Relaxed surfaces of Li14MgAu (Amm2)

Miller indices refer to the conventional cell with roughly a = 9.8 Å, b = 5.8 Å, c = 10.5 Å. A slab's termination, or an adsorbate's site, needn't be the most stable one. Unless it was free, the lattice is the bulk crystal's, which may come from another functional.

A (100) slab (1 Au, 14 Li and 1 Mg atoms), relaxed in RPBE with the first 8 atoms held:
16
Lattice="5.943 0 0 2.9715 5.3515 0 0 0 21.8639" pbc="T T F"
Li 2.972 0.014 5.878
Li 4.46 2.714 5.954
Li 7.426 2.714 5.954
Li 5.943 0.065 6.212
Li 2.972 1.676 8.272
Li 4.496 4.351 8.487
Li 7.39 4.351 8.487
Li 5.943 1.79 8.607
Li 1.542 0.662 10.844
Li 4.401 0.662 10.844
Au 5.943 3.527 10.81
Mg 2.972 3.328 10.87
Li 5.943 1.824 12.925
Li 4.495 4.41 13.142
Li 7.391 4.41 13.142
Li 2.972 1.725 13.593

A (100) slab with H added as an adsorbate (1 Au, 1 H, 14 Li and 1 Mg atoms), relaxed in RPBE with the first 8 atoms held:
17
Lattice="5.943 0 0 2.9715 5.3515 0 0 0 21.8639" pbc="T T F"
Li 2.972 1.717 5.774
Li 4.497 4.395 6.213
Li 7.389 4.395 6.213
Li 5.943 1.801 6.388
Li 1.529 0.677 8.501
Li 4.414 0.677 8.501
Mg 2.972 3.355 8.501
Au 5.943 3.504 8.501
Li 5.948 1.859 10.601
Li 4.536 4.352 10.799
Li 7.361 4.352 10.813
Li 2.975 1.72 11.413
Li 5.964 0.232 12.891
Li 4.587 2.91 13.67
Li 7.334 2.908 13.696
Li 5.958 5.322 13.862
H 5.953 3.674 14.555

A (100) slab with H added as an adsorbate (1 Au, 1 H, 14 Li and 1 Mg atoms), relaxed in RPBE with the first 8 atoms held:
17
Lattice="5.943 0 0 2.9715 5.3515 0 0 0 21.8639" pbc="T T F"
Li 2.972 1.717 5.774
Li 4.497 4.395 6.213
Li 7.389 4.395 6.213
Li 5.943 1.801 6.388
Li 1.529 0.677 8.501
Li 4.414 0.677 8.501
Mg 2.972 3.355 8.501
Au 5.943 3.504 8.501
Li 5.943 1.831 10.61
Li 4.541 4.348 10.797
Li 7.345 4.348 10.797
Li 2.972 1.694 11.334
Li 5.943 0.112 12.95
H 2.972 1.787 13.275
Li 4.448 2.777 13.394
Li 7.438 2.777 13.394
Li 2.972 0.034 13.532

A (100) slab with H added as an adsorbate (1 Au, 1 H, 14 Li and 1 Mg atoms), relaxed in RPBE with the first 8 atoms held:
17
Lattice="5.943 0 0 2.9715 5.3515 0 0 0 21.8639" pbc="T T F"
Li 2.972 0.014 5.878
Li 4.46 2.714 5.954
Li 7.426 2.714 5.954
Li 5.943 0.065 6.212
Li 2.972 1.676 8.272
Li 4.496 4.351 8.487
Li 7.39 4.351 8.487
Li 5.943 1.79 8.607
Au 5.943 3.615 10.716
Li 1.543 0.653 10.767
Li 4.4 0.653 10.767
Mg 2.972 3.359 11.044
Li 5.943 1.947 12.688
Li 4.586 4.543 13.319
Li 7.3 4.543 13.319
Li 2.972 1.606 13.708
H 5.943 5.265 14.266

A (100) slab with OH added as an adsorbate (1 Au, 1 H, 14 Li, 1 Mg and 1 O atoms), relaxed in RPBE with the first 8 atoms held:
18
Lattice="5.943 0 0 2.9715 5.3515 0 0 0 21.8639" pbc="T T F"
Li 2.972 1.717 5.774
Li 4.497 4.395 6.213
Li 7.389 4.395 6.213
Li 5.943 1.801 6.388
Li 1.529 0.677 8.501
Li 4.414 0.677 8.501
Mg 2.972 3.355 8.501
Au 5.943 3.504 8.501
Li 5.947 1.862 10.582
Li 4.534 4.355 10.793
Li 7.361 4.355 10.807
Li 2.973 1.718 11.434
Li 5.965 0.259 12.863
Li 4.574 2.923 13.699
Li 7.35 2.922 13.72
Li 2.988 0.017 13.907
O 5.956 3.691 14.692
H 5.947 3.594 15.655

A (100) slab with OH added as an adsorbate (1 Au, 1 H, 14 Li, 1 Mg and 1 O atoms), relaxed in RPBE with the first 8 atoms held:
18
Lattice="5.943 0 0 2.9715 5.3515 0 0 0 21.8639" pbc="T T F"
Li 2.972 1.717 5.774
Li 4.497 4.395 6.213
Li 7.389 4.395 6.213
Li 5.943 1.801 6.388
Li 1.529 0.677 8.501
Li 4.414 0.677 8.501
Mg 2.972 3.355 8.501
Au 5.943 3.504 8.501
Li 5.938 1.817 10.555
Li 7.276 4.366 10.782
Li 4.411 4.35 11.027
Li 2.985 1.7 11.209
Li 5.266 0.225 13.19
Li 7.106 3.018 13.424
Li 4.51 2.665 13.687
Li 1.881 0.503 13.764
O 6.154 1.576 14.237
H 6.086 1.511 15.205

A (100) slab (1 Au, 14 Li and 1 Mg atoms), relaxed in RPBE with the first 8 atoms held:
16
Lattice="5.943 0 0 2.9715 5.3515 0 0 0 21.8639" pbc="T T F"
Li 2.972 1.717 5.774
Li 4.497 4.395 6.213
Li 7.389 4.395 6.213
Li 5.943 1.801 6.388
Li 1.529 0.677 8.501
Li 4.414 0.677 8.501
Mg 2.972 3.355 8.501
Au 5.943 3.504 8.501
Li 5.945 1.842 10.675
Li 4.523 4.367 10.846
Li 7.368 4.366 10.851
Li 2.973 1.69 11.125
Li 5.952 0.134 13.074
Li 4.467 2.78 13.39
Li 7.434 2.781 13.397
Li 2.979 0.075 13.54

A (102) slab (2 Au, 28 Li and 2 Mg atoms), relaxed in RPBE with the first 16 atoms held:
32
Lattice="5.943 0 0 2.9715 11.2592 0 0 0 22.0327" pbc="T T F"
Li 1.513 3.813 9.564
Li 4.43 3.813 9.564
Li 5.943 1.262 9.812
Li 4.418 6.879 9.818
Li 7.468 6.879 9.818
Li 2.972 1.021 10.071
Li 4.414 9.767 10.164
Li 7.472 9.767 10.164
Li 2.972 5.058 11.868
Li 5.943 5.1 11.946
Li 5.943 8.311 12.215
Li 1.525 2.345 12.268
Li 4.418 2.345 12.268
Li 2.972 7.962 12.275
Mg 2.972 11.04 12.52
Au 5.943 11.111 12.652
Li 5.942 2.437 7.167
Li 2.97 2.648 7.342
Li 2.967 6.1 7.358
Li 5.939 5.332 7.522
Li 4.422 10.976 7.539
Li 7.464 10.973 7.539
Mg 5.941 8.382 7.801
Au 2.975 8.671 8.199
Li 4.476 6.411 14.287
Li 7.406 6.41 14.288
Li 4.502 9.392 14.481
Li 7.39 9.392 14.482
Li 5.941 3.646 14.555
Li 2.971 3.77 14.55
Li 1.544 0.983 14.738
Li 4.398 0.983 14.738

A (102) slab (2 Au, 28 Li and 2 Mg atoms), relaxed in RPBE with the first 16 atoms held:
32
Lattice="5.943 0 0 2.9715 11.2592 0 0 0 22.0327" pbc="T T F"
Li 5.942 2.437 5.917
Li 2.97 2.648 6.092
Li 2.967 6.1 6.108
Li 5.939 5.332 6.272
Li 4.422 10.976 6.289
Li 7.464 10.973 6.289
Mg 5.941 8.382 6.551
Au 2.975 8.671 6.949
Li 1.513 3.813 8.314
Li 4.43 3.813 8.314
Li 5.943 1.262 8.562
Li 4.418 6.879 8.568
Li 7.468 6.879 8.568
Li 2.972 1.021 8.821
Li 4.414 9.767 8.914
Li 7.472 9.767 8.914
Li 5.941 5.195 10.684
Li 2.97 5.041 10.778
Li 1.532 2.357 11.001
Li 4.409 2.357 11.002
Li 2.971 7.945 11.005
Li 5.943 8.262 10.962
Mg 2.972 11.022 11.214
Au 5.944 11.03 11.406
Li 4.471 6.41 13.09
Li 7.409 6.411 13.09
Li 5.941 3.65 13.237
Li 4.497 9.38 13.208
Li 7.391 9.382 13.208
Li 2.97 3.739 13.418
Li 1.54 0.962 13.451
Li 4.405 0.964 13.453

A (102) slab with H added as an adsorbate (2 Au, 1 H, 28 Li and 2 Mg atoms), relaxed in RPBE with the first 16 atoms held:
33
Lattice="5.943 0 0 2.9715 11.2592 0 0 0 22.0327" pbc="T T F"
Li 5.942 2.437 5.917
Li 2.97 2.648 6.092
Li 2.967 6.1 6.108
Li 5.939 5.332 6.272
Li 4.422 10.976 6.289
Li 7.464 10.973 6.289
Mg 5.941 8.382 6.551
Au 2.975 8.671 6.949
Li 1.513 3.813 8.314
Li 4.43 3.813 8.314
Li 5.943 1.262 8.562
Li 4.418 6.879 8.568
Li 7.468 6.879 8.568
Li 2.972 1.021 8.821
Li 4.414 9.767 8.914
Li 7.472 9.767 8.914
Li 5.946 5.13 10.592
Li 2.974 5.102 10.827
Li 2.971 7.983 10.888
Li 1.541 2.364 10.977
Li 4.406 2.362 10.979
Li 5.943 8.24 11.062
Mg 2.977 11.014 11.22
Au 5.95 11.081 11.331
Li 4.528 6.553 13.025
Li 7.357 6.55 13.025
H 5.944 7.946 13.088
Li 5.946 3.681 13.165
Li 4.554 9.357 13.152
Li 7.338 9.354 13.15
Li 1.558 0.996 13.401
Li 4.4 0.994 13.405
Li 2.975 3.877 13.429

A (102) slab with H added as an adsorbate (2 Au, 1 H, 28 Li and 2 Mg atoms), relaxed in RPBE with the first 16 atoms held:
33
Lattice="5.943 0 0 2.9715 11.2592 0 0 0 22.0327" pbc="T T F"
Li 1.544 0.983 6.045
Li 4.398 0.983 6.045
Li 5.941 3.646 6.228
Li 2.971 3.77 6.232
Li 4.502 9.392 6.302
Li 7.39 9.392 6.301
Li 4.476 6.411 6.495
Li 7.406 6.41 6.495
Au 5.943 11.111 8.131
Mg 2.972 11.04 8.262
Li 1.525 2.345 8.515
Li 4.418 2.345 8.515
Li 2.972 7.962 8.508
Li 5.943 8.311 8.567
Li 5.943 5.1 8.837
Li 2.972 5.058 8.914
Li 4.485 9.903 10.522
Li 7.396 9.903 10.518
Li 2.968 1.148 10.867
Li 5.941 1.315 10.944
Li 4.429 6.831 10.906
Li 7.451 6.831 10.905
Li 1.477 3.894 11.273
Li 4.466 3.892 11.272
Au 2.966 8.696 12.318
Mg 5.942 8.441 12.785
Li 5.941 5.296 13.358
Li 2.969 6.285 13.405
Li 4.298 10.977 13.406
Li 7.574 10.984 13.404
Li 2.972 3.039 13.532
Li 5.947 2.232 13.728
H 5.938 0.553 14.291

A (102) slab with H added as an adsorbate (2 Au, 1 H, 28 Li and 2 Mg atoms), relaxed in RPBE with the first 16 atoms held:
33
Lattice="5.943 0 0 2.9715 11.2592 0 0 0 22.0327" pbc="T T F"
Li 5.942 2.437 5.917
Li 2.97 2.648 6.092
Li 2.967 6.1 6.108
Li 5.939 5.332 6.272
Li 4.422 10.976 6.289
Li 7.464 10.973 6.289
Mg 5.941 8.382 6.551
Au 2.975 8.671 6.949
Li 1.513 3.813 8.314
Li 4.43 3.813 8.314
Li 5.943 1.262 8.562
Li 4.418 6.879 8.568
Li 7.468 6.879 8.568
Li 2.972 1.021 8.821
Li 4.414 9.767 8.914
Li 7.472 9.767 8.914
Li 5.947 5.214 10.645
Li 2.975 4.99 10.788
Li 1.525 2.32 11
Li 4.419 2.319 10.999
Li 2.973 7.901 10.95
Li 5.944 8.338 11.022
Mg 2.975 10.99 11.199
Au 5.948 11.043 11.343
Li 4.468 6.431 13.066
Li 7.43 6.435 13.064
Li 5.949 3.679 13.161
Li 4.422 9.446 13.216
Li 7.463 9.453 13.214
Li 1.467 0.872 13.437
Li 4.491 0.877 13.437
Li 2.978 3.64 13.423
H 2.975 10.767 13.487

A (102) slab with OH added as an adsorbate (2 Au, 1 H, 28 Li, 2 Mg and 1 O atoms), relaxed in RPBE with the first 16 atoms held:
34
Lattice="5.943 0 0 2.9715 11.2592 0 0 0 22.0327" pbc="T T F"
Li 5.942 2.437 5.917
Li 2.97 2.648 6.092
Li 2.967 6.1 6.108
Li 5.939 5.332 6.272
Li 4.422 10.976 6.289
Li 7.464 10.973 6.289
Mg 5.941 8.382 6.551
Au 2.975 8.671 6.949
Li 1.513 3.813 8.314
Li 4.43 3.813 8.314
Li 5.943 1.262 8.562
Li 4.418 6.879 8.568
Li 7.468 6.879 8.568
Li 2.972 1.021 8.821
Li 4.414 9.767 8.914
Li 7.472 9.767 8.914
Li 5.946 5.185 10.66
Li 5.941 8.302 10.794
Li 2.976 5.079 10.943
Li 1.532 2.303 10.991
Li 4.416 2.302 10.99
Li 2.971 7.905 10.988
Mg 2.974 10.907 11.288
Au 5.948 10.993 11.373
Li 5.947 3.627 13.171
Li 4.596 6.579 13.255
Li 7.3 6.581 13.258
Li 4.632 9.273 13.294
Li 7.255 9.274 13.292
Li 1.553 0.961 13.42
Li 4.396 0.962 13.421
Li 2.975 3.833 13.487
O 5.946 7.892 13.913
H 5.945 7.865 14.888

A (102) slab with OH added as an adsorbate (2 Au, 1 H, 28 Li, 2 Mg and 1 O atoms), relaxed in RPBE with the first 16 atoms held:
34
Lattice="5.943 0 0 2.9715 11.2592 0 0 0 22.0327" pbc="T T F"
Li 1.544 0.983 6.045
Li 4.398 0.983 6.045
Li 5.941 3.646 6.228
Li 2.971 3.77 6.232
Li 4.502 9.392 6.302
Li 7.39 9.392 6.301
Li 4.476 6.411 6.495
Li 7.406 6.41 6.495
Au 5.943 11.111 8.131
Mg 2.972 11.04 8.262
Li 1.525 2.345 8.515
Li 4.418 2.345 8.515
Li 2.972 7.962 8.508
Li 5.943 8.311 8.567
Li 5.943 5.1 8.837
Li 2.972 5.058 8.914
Li 4.478 9.896 10.543
Li 7.406 9.895 10.539
Li 2.969 1.137 10.843
Li 5.942 1.341 10.932
Li 4.431 6.83 10.904
Li 7.453 6.828 10.904
Li 1.478 3.896 11.263
Li 4.468 3.898 11.262
Au 2.97 8.658 12.336
Mg 5.942 8.407 12.803
Li 5.945 5.283 13.36
Li 2.973 6.251 13.401
Li 2.973 3.062 13.495
Li 4.295 10.942 13.475
Li 7.584 10.946 13.47
Li 5.946 2.237 13.823
O 5.939 0.527 14.508
H 5.937 0.359 15.462

A (102) slab with OH added as an adsorbate (2 Au, 1 H, 28 Li, 2 Mg and 1 O atoms), relaxed in RPBE with the first 16 atoms held:
34
Lattice="5.943 0 0 2.9715 11.2592 0 0 0 22.0327" pbc="T T F"
Li 1.544 0.983 6.045
Li 4.398 0.983 6.045
Li 5.941 3.646 6.228
Li 2.971 3.77 6.232
Li 4.502 9.392 6.302
Li 7.39 9.392 6.301
Li 4.476 6.411 6.495
Li 7.406 6.41 6.495
Au 5.943 11.111 8.131
Mg 2.972 11.04 8.262
Li 1.525 2.345 8.515
Li 4.418 2.345 8.515
Li 2.972 7.962 8.508
Li 5.943 8.311 8.567
Li 5.943 5.1 8.837
Li 2.972 5.058 8.914
Li 4.477 9.842 10.543
Li 7.456 9.872 10.6
Li 2.945 1.097 10.815
Li 5.903 1.361 10.875
Li 4.483 6.807 10.934
Li 7.509 6.864 10.903
Li 1.179 3.95 11.216
Li 4.036 3.838 11.419
Au 3.057 8.614 12.444
Mg 6.023 8.404 12.867
Li 5.812 5.336 13.323
Li 4.42 10.919 13.344
Li 2.831 6.097 13.413
Li 7.788 10.902 13.423
Li 1.579 2.334 13.589
Li 4.861 2.304 13.693
O 6.167 0.951 14.229
H 0.263 0.833 15.195

A (100) slab with Li4 beyond the crystal's formula (2 Au, 32 Li and 2 Mg atoms), relaxed in r2SCAN:
36
Lattice="6.1025 0 0 0.5395 10.2395 0 0 0 24.1402" pbc="T T F"
Li 4.181 2.257 7.101
Li 1.309 4.011 7.13
Li 1.401 7.378 7.102
Li 4.63 9.131 7.131
Li 0.995 0.525 7.52
Li 4.315 5.645 7.52
Li 5.921 3.216 9.412
Li 3.14 8.336 9.413
Li 4.361 0.704 9.655
Li 2.966 3.276 9.655
Li 1.58 5.824 9.654
Li 6.287 8.396 9.656
Li 1.555 0.845 10.198
Li 4.876 5.965 10.198
Li 5.683 1.51 12.07
Au 3.081 1.675 12.07
Li 4.365 3.94 12.07
Mg 1.311 4.027 12.07
Li 2.902 6.63 12.07
Au 6.402 6.795 12.07
Li 1.583 9.059 12.071
Mg 4.632 9.147 12.07
Li 1.555 0.846 13.942
Li 4.876 5.965 13.942
Li 4.361 0.704 14.486
Li 2.966 3.277 14.484
Li 1.579 5.824 14.486
Li 6.287 8.396 14.485
Li 5.921 3.216 14.727
Li 3.139 8.336 14.728
Li 0.994 0.525 16.62
Li 4.316 5.645 16.62
Li 4.182 2.258 17.038
Li 1.309 4.011 17.009
Li 1.4 7.377 17.039
Li 4.63 9.131 17.01

A (100) slab with AuLi10Mg beyond the crystal's formula (2 Au, 24 Li and 2 Mg atoms), relaxed in r2SCAN:
28
Lattice="5.8266 0 0 2.9133 5.3623 0 0 0 29.2941" pbc="T T F"
Li 2.913 1.72 6.924
Li 4.409 4.41 7.483
Li 7.244 4.41 7.483
Li 5.827 1.851 7.775
Li 1.524 0.585 9.734
Li 4.302 0.585 9.734
Mg 2.913 3.252 9.685
Au 5.827 3.536 9.773
Li 5.827 1.829 11.903
Li 4.4 4.337 12.059
Li 7.253 4.337 12.059
Li 2.913 1.65 12.31
Li 5.827 0.061 14.647
Li 4.391 2.694 14.647
Li 7.262 2.694 14.647
Li 5.827 5.282 14.647
Li 2.913 1.65 16.984
Li 4.4 4.337 17.235
Li 7.253 4.337 17.235
Li 5.827 1.829 17.391
Au 5.827 3.536 19.521
Li 1.524 0.585 19.56
Li 4.302 0.585 19.56
Mg 2.913 3.252 19.609
Li 5.827 1.851 21.519
Li 4.409 4.41 21.811
Li 7.244 4.41 21.811
Li 2.913 1.72 22.37

A (100) slab with Li4 beyond the crystal's formula (1 Au, 18 Li and 1 Mg atoms), relaxed in r2SCAN:
20
Lattice="5.8266 0 0 2.9133 5.3623 0 0 0 24.1402" pbc="T T F"
Li 2.913 0.055 7.018
Li 4.372 2.781 7.231
Li 7.281 2.781 7.231
Li 5.827 0.143 7.585
Li 2.913 1.593 9.444
Li 4.427 4.309 9.741
Li 7.226 4.309 9.741
Li 5.827 1.829 9.971
Li 1.511 0.546 12.07
Li 4.315 0.546 12.07
Mg 2.913 3.237 12.07
Au 5.827 3.507 12.07
Li 5.827 1.829 14.169
Li 4.427 4.309 14.399
Li 7.226 4.309 14.399
Li 2.913 1.593 14.696
Li 5.827 0.143 16.556
Li 4.372 2.781 16.909
Li 7.281 2.781 16.909
Li 2.913 0.055 17.122

A (100) slab with Li10 beyond the crystal's formula (1 Au, 24 Li and 1 Mg atoms), relaxed in r2SCAN:
26
Lattice="5.8266 0 0 2.9133 5.3623 0 0 0 29.6427" pbc="T T F"
Li 5.945 3.294 7.215
Li 3.035 1.542 7.27
Li 3.033 5.043 7.671
Li 5.936 5.199 9.616
Li 1.598 2.642 9.739
Li 4.46 2.635 9.742
Li 0.111 0.106 10.399
Li 3.016 1.372 12.134
Li 4.53 4.057 12.455
Li 7.332 4.071 12.458
Li 5.938 1.626 12.796
Li 1.643 0.279 14.821
Li 4.423 0.295 14.821
Mg 3.019 2.992 14.821
Au 5.94 3.315 14.821
Li 5.938 1.626 16.847
Li 4.53 4.057 17.188
Li 7.332 4.071 17.184
Li 3.016 1.372 17.508
Li 0.111 0.106 19.244
Li 1.598 2.642 19.904
Li 4.46 2.635 19.901
Li 5.936 5.199 20.026
Li 3.033 5.043 21.971
Li 3.035 1.542 22.373
Li 5.945 3.294 22.428

A (100) slab with Li12 beyond the crystal's formula (1 Au, 26 Li and 1 Mg atoms), relaxed in r2SCAN:
28
Lattice="5.8266 0 0 2.9133 5.3623 0 0 0 29.6427" pbc="T T F"
Li 2.913 1.744 7.453
Li 5.827 1.733 7.502
Li 4.362 4.421 7.493
Li 7.291 4.421 7.493
Li 2.913 0.011 9.841
Li 4.376 2.726 9.886
Li 7.278 2.726 9.886
Li 5.827 0.071 10.053
Li 2.913 1.651 12.23
Li 4.418 4.334 12.474
Li 7.235 4.334 12.474
Li 5.827 1.818 12.636
Li 1.504 0.58 14.821
Li 4.323 0.58 14.821
Mg 2.913 3.27 14.821
Au 5.827 3.477 14.821
Li 5.827 1.818 17.007
Li 4.418 4.334 17.169
Li 7.235 4.334 17.169
Li 2.913 1.651 17.413
Li 5.827 0.071 19.59
Li 2.913 0.011 19.802
Li 4.376 2.726 19.757
Li 7.278 2.726 19.757
Li 5.827 1.733 22.141
Li 4.362 4.421 22.149
Li 7.291 4.421 22.149
Li 2.913 1.744 22.189

A (100) slab with Mg4 beyond the crystal's formula (1 Au, 14 Li and 5 Mg atoms), relaxed in r2SCAN:
20
Lattice="5.8266 0 0 2.9133 5.3623 0 0 0 24.1402" pbc="T T F"
Li 2.552 0.227 6.612
Li 3.985 2.93 6.632
Mg 6.897 2.939 7.353
Mg 5.478 0.264 7.496
Li 3.157 1.538 9.211
Li 4.616 4.197 9.4
Li 7.439 4.25 9.946
Li 6.105 1.715 10.072
Li 1.83 0.345 12.07
Li 4.58 0.532 12.07
Mg 3.232 3.118 12.07
Au 6.058 3.412 12.07
Li 6.105 1.715 14.068
Li 7.439 4.25 14.194
Li 4.616 4.197 14.74
Li 3.157 1.538 14.929
Mg 5.478 0.264 16.644
Mg 6.897 2.939 16.788
Li 2.552 0.227 17.528
Li 3.985 2.93 17.508

A (100) slab with Li24 beyond the crystal's formula (2 Au, 52 Li and 2 Mg atoms), relaxed in r2SCAN:
56
Lattice="6.1025 0 0 -0.5395 10.2395 0 0 0 33.9603" pbc="T T F"
Li 0.855 3.984 8.922
Li 5.34 6.573 8.935
Li 3.629 9.103 8.921
Li 2.557 1.452 8.958
Li 5.598 1.415 9.808
Li 3.925 4.016 9.792
Li 2.277 6.535 9.815
Li 0.601 9.13 9.796
Li 3.394 0.183 11.538
Li 1.688 2.732 11.531
Li 0.07 5.307 11.534
Li 4.472 7.846 11.526
Li 4.797 2.765 12.305
Li 1.481 7.887 12.316
Li 0.333 0.126 12.434
Li 3.109 5.246 12.437
Li 2.613 1.56 14.188
Li 5.398 6.681 14.188
Li 0.949 4.121 14.416
Li 3.74 9.239 14.413
Li 5.708 1.633 14.802
Li 2.394 6.754 14.805
Li 4.161 4.042 14.979
Li 0.848 9.167 14.989
Mg 3.966 0.742 16.98
Li 0.994 0.852 16.98
Au 5.657 3.227 16.98
Li 2.236 3.301 16.98
Mg 0.652 5.864 16.98
Li 3.79 5.96 16.98
Au 2.346 8.339 16.98
Li 5.023 8.421 16.98
Li 4.161 4.042 18.981
Li 0.848 9.167 18.972
Li 5.708 1.633 19.158
Li 2.394 6.754 19.156
Li 0.949 4.121 19.545
Li 3.74 9.239 19.548
Li 2.613 1.56 19.773
Li 5.398 6.681 19.773
Li 0.333 0.126 21.527
Li 3.109 5.246 21.524
Li 1.481 7.887 21.644
Li 4.797 2.765 21.655
Li 3.394 0.183 22.422
Li 1.688 2.732 22.429
Li 0.07 5.307 22.426
Li 4.472 7.846 22.434
Li 2.277 6.535 24.146
Li 5.598 1.415 24.152
Li 3.925 4.016 24.169
Li 0.601 9.13 24.164
Li 2.557 1.452 25.003
Li 0.855 3.984 25.038
Li 5.34 6.573 25.025
Li 3.629 9.103 25.039

A (100) slab with Li28 beyond the crystal's formula (2 Au, 56 Li and 2 Mg atoms), relaxed in r2SCAN:
60
Lattice="6.1025 0 0 0.5395 10.2395 0 0 0 33.9603" pbc="T T F"
Li 4.298 4.435 7.232
Li 1.387 2.599 7.258
Li 3.13 8.653 8.456
Li 4.286 1.243 8.576
Li 1.388 5.833 8.551
Li 5.901 3.536 9.527
Li 6.182 8.66 9.5
Li 1.195 0.899 9.731
Li 4.487 6.144 9.699
Li 2.849 3.549 9.769
Li 2.252 7.382 11.245
Li 4.006 9.889 11.257
Li 4.978 2.141 11.773
Li 0.726 4.889 11.792
Li 5.39 7.392 12.221
Li 1.987 2.201 12.272
Li 3.759 4.85 12.364
Li 0.928 9.902 12.37
Li 3.198 8.51 14.043
Li 6.014 3.387 14.285
Li 4.307 0.779 14.439
Li 1.6 5.98 14.467
Li 3.011 3.311 14.763
Li 6.294 8.421 14.812
Li 4.785 6.034 14.924
Li 1.426 0.888 14.97
Li 5.599 1.635 16.98
Au 2.919 1.741 16.98
Li 4.399 4.139 16.98
Mg 1.292 4.187 16.98
Li 2.884 6.772 16.98
Au 6.262 6.796 16.98
Li 1.586 9.197 16.98
Mg 4.534 9.315 16.98
Li 1.426 0.888 18.99
Li 4.785 6.034 19.036
Li 6.294 8.421 19.148
Li 3.011 3.311 19.198
Li 4.307 0.779 19.521
Li 1.6 5.98 19.494
Li 6.014 3.387 19.675
Li 3.198 8.51 19.917
Li 3.759 4.85 21.597
Li 0.928 9.902 21.591
Li 1.987 2.201 21.688
Li 5.39 7.392 21.739
Li 4.978 2.141 22.187
Li 0.726 4.889 22.169
Li 2.252 7.382 22.715
Li 4.006 9.889 22.703
Li 1.195 0.899 24.23
Li 2.849 3.549 24.191
Li 4.487 6.144 24.261
Li 5.901 3.536 24.434
Li 6.182 8.66 24.46
Li 4.286 1.243 25.384
Li 1.388 5.833 25.409
Li 3.13 8.653 25.505
Li 1.387 2.599 26.703
Li 4.298 4.435 26.728

A (100) slab with Li26 beyond the crystal's formula (2 Au, 54 Li and 2 Mg atoms), relaxed in r2SCAN:
58
Lattice="6.1025 0 0 0.5395 10.2395 0 0 0 33.9603" pbc="T T F"
Li 6.064 0.592 7.241
Li 3.175 2.793 8.614
Li 3.507 8.6 8.598
Li 6.218 3.162 8.994
Li 0.456 8.235 8.977
Li 1.878 5.642 9.691
Li 4.796 5.763 9.691
Li 1.479 0.587 9.8
Li 4.657 0.561 9.834
Li 4.686 3.128 11.504
Li 1.713 3.155 11.498
Li 1.985 8.224 11.48
Li 4.966 8.282 11.517
Li 6.38 5.735 12.196
Li 3.06 0.624 12.342
Li 3.361 5.672 12.411
Li 0.076 0.55 12.46
Li 6.234 3.236 14.168
Li 3.388 8.355 14.194
Li 3.17 3.242 14.429
Li 6.439 8.361 14.378
Li 4.526 0.75 14.829
Li 1.682 5.88 14.779
Li 4.932 5.897 14.907
Li 1.679 0.741 15.058
Li 5.926 1.522 16.98
Au 3.201 1.67 16.98
Mg 1.552 3.944 16.98
Li 4.6 3.952 16.98
Li 3.144 6.581 16.98
Au 6.391 6.611 16.98
Li 1.668 8.894 16.98
Mg 4.798 9.026 16.98
Li 1.679 0.741 18.903
Li 4.526 0.75 19.131
Li 4.932 5.897 19.054
Li 1.682 5.88 19.181
Li 3.17 3.242 19.532
Li 6.439 8.361 19.582
Li 6.234 3.236 19.792
Li 3.388 8.355 19.766
Li 0.076 0.55 21.5
Li 3.361 5.672 21.55
Li 3.06 0.624 21.619
Li 6.38 5.735 21.765
Li 4.966 8.282 22.444
Li 4.686 3.128 22.457
Li 1.713 3.155 22.462
Li 1.985 8.224 22.48
Li 4.657 0.561 24.126
Li 1.479 0.587 24.16
Li 1.878 5.642 24.269
Li 4.796 5.763 24.269
Li 6.218 3.162 24.966
Li 0.456 8.235 24.983
Li 3.175 2.793 25.346
Li 3.507 8.6 25.363
Li 6.064 0.592 26.719

A (100) slab with Li30 beyond the crystal's formula (2 Au, 58 Li and 2 Mg atoms), relaxed in r2SCAN:
62
Lattice="5.8266 0 0 0 10.7245 0 0 0 33.9603" pbc="T T F"
Li 5.719 0.619 7.07
Li 1.839 5.882 7.135
Li 4.632 7.985 7.175
Li 4.689 4.31 8.48
Li 1.829 9.279 8.543
Li 2.985 1.496 8.565
Li 0.29 6.863 9.426
Li 4.783 9.715 9.623
Li 1.704 4.162 9.68
Li 3.224 6.808 9.658
Li 0.152 1.619 9.756
Li 2.396 0.151 11.341
Li 3.785 2.845 11.386
Li 5.255 5.373 11.696
Li 1 8.299 11.76
Li 3.915 8.241 12.124
Li 0.894 2.828 12.348
Li 2.338 5.579 12.305
Li 5.326 0.249 12.455
Li 3.004 1.525 14.142
Li 5.763 6.898 14.256
Li 4.344 4.188 14.449
Li 1.497 9.639 14.436
Li 1.366 4.282 14.78
Li 2.834 7.094 14.8
Li 4.319 9.532 14.771
Li 0.092 1.753 15.12
Li 1.712 0.269 16.98
Li 4.36 0.401 16.98
Mg 2.942 3.099 16.98
Au 5.766 3.616 16.98
Li 1.437 5.897 16.98
Li 4.381 5.899 16.98
Mg 0.151 8.515 16.98
Au 3.012 8.62 16.98
Li 0.092 1.753 18.84
Li 1.366 4.282 19.18
Li 2.834 7.094 19.16
Li 4.319 9.532 19.19
Li 4.344 4.188 19.511
Li 1.497 9.639 19.525
Li 5.763 6.898 19.704
Li 3.004 1.525 19.818
Li 5.326 0.249 21.506
Li 0.894 2.828 21.612
Li 2.338 5.579 21.655
Li 3.915 8.241 21.836
Li 1 8.299 22.2
Li 5.255 5.373 22.264
Li 2.396 0.151 22.619
Li 3.785 2.845 22.574
Li 0.152 1.619 24.204
Li 1.704 4.162 24.281
Li 3.224 6.808 24.302
Li 4.783 9.715 24.337
Li 0.29 6.863 24.534
Li 2.985 1.496 25.395
Li 1.829 9.279 25.417
Li 4.689 4.31 25.48
Li 1.839 5.882 26.825
Li 4.632 7.985 26.785
Li 5.719 0.619 26.89

A (100) slab with Au3Li8Mg beyond the crystal's formula (4 Au, 22 Li and 2 Mg atoms), relaxed in r2SCAN:
28
Lattice="5.8266 0 0 2.9133 5.3623 0 0 0 29.2941" pbc="T T F"
Li 4.434 4.451 7.472
Li 7.219 4.451 7.472
Au 2.913 1.545 7.653
Li 5.827 1.814 7.683
Li 1.528 0.62 9.697
Li 4.298 0.62 9.697
Mg 2.913 3.303 9.688
Au 5.827 3.498 9.83
Li 5.827 1.803 11.935
Li 4.413 4.344 12.06
Li 7.24 4.344 12.06
Li 2.913 1.676 12.271
Li 5.827 0.061 14.647
Li 4.38 2.7 14.647
Li 7.273 2.7 14.647
Li 5.827 5.327 14.647
Li 2.913 1.676 17.023
Li 4.413 4.344 17.234
Li 7.24 4.344 17.234
Li 5.827 1.803 17.359
Au 5.827 3.498 19.464
Li 1.528 0.62 19.598
Li 4.298 0.62 19.598
Mg 2.913 3.303 19.606
Au 2.913 1.545 21.641
Li 5.827 1.814 21.612
Li 4.434 4.451 21.822
Li 7.219 4.451 21.822
